Relaxed crystal structures

KTlZrS3 (P21/m), relaxed in r2SCAN+rVV10:
{"group": "P2_1/m", "cell": {"a": 7.824, "b": 3.808, "c": 10.148, "beta": 96.46}, "sites": [["K", "2e", 0.2452, 0.25, 0.4729], ["Tl", "2e", 0.9502, 0.25, 0.8497], ["Zr", "2e", 0.5887, 0.25, 0.1703], ["S", "2e", 0.3161, 0.25, 0.9819], ["S", "2e", 0.5515, 0.25, 0.7073], ["S", "2e", 0.8679, 0.25, 0.3083]]}

KTl2BS3 (P21/m), relaxed in r2SCAN+rVV10:
{"group": "P2_1/m", "cell": {"a": 5.5, "b": 9.562, "c": 6.628, "beta": 96.9}, "sites": [["K", "2e", 0.2031, 0.25, 0.0495], ["Tl", "4f", 0.257, 0.5494, 0.6594], ["B", "2e", 0.6038, 0.25, 0.7395], ["S", "2e", 0.3298, 0.25, 0.5512], ["S", "4f", 0.2678, 0.5844, 0.1661]]}

CsTl2BS3 (P21/m), relaxed in r2SCAN+rVV10:
{"group": "P2_1/m", "cell": {"a": 5.681, "b": 9.745, "c": 6.987, "beta": 95.23}, "sites": [["Cs", "2e", 0.2017, 0.25, 0.0453], ["Tl", "4f", 0.2594, 0.5424, 0.6467], ["B", "2e", 0.5966, 0.25, 0.7141], ["S", "2e", 0.3359, 0.25, 0.5389], ["S", "4f", 0.2844, 0.5861, 0.2001]]}

Tl2CdGeS4 (I-42m), relaxed in r2SCAN+rVV10:
{"group": "I-42m", "cell": {"a": 7.732, "c": 6.536}, "sites": [["Tl", "4c", 0, 0.5, 0], ["Cd", "2a", 0, 0, 0], ["Ge", "2b", 0, 0, 0.5], ["S", "8i", 0.1607, 0.1607, 0.2879]]}

Tl2ZnSnS4 (I-42m), relaxed in r2SCAN+rVV10:
{"group": "I-42m", "cell": {"a": 7.788, "c": 6.404}, "sites": [["Tl", "4c", 0, 0.5, 0], ["Zn", "2a", 0, 0, 0], ["Sn", "2b", 0, 0, 0.5], ["S", "8i", 0.1624, 0.1624, 0.2465]]}

TlZnScS3 (Cmcm), relaxed in r2SCAN+rVV10:
{"group": "Cmcm", "cell": {"a": 3.782, "b": 14.016, "c": 10.005}, "sites": [["Tl", "4c", 0, 0.2571, 0.25], ["Zn", "4c", 0, 0.542, 0.25], ["Sc", "4a", 0, 0, 0], ["S", "4c", 0, 0.9413, 0.25], ["S", "8f", 0, 0.3779, 0.5513]]}
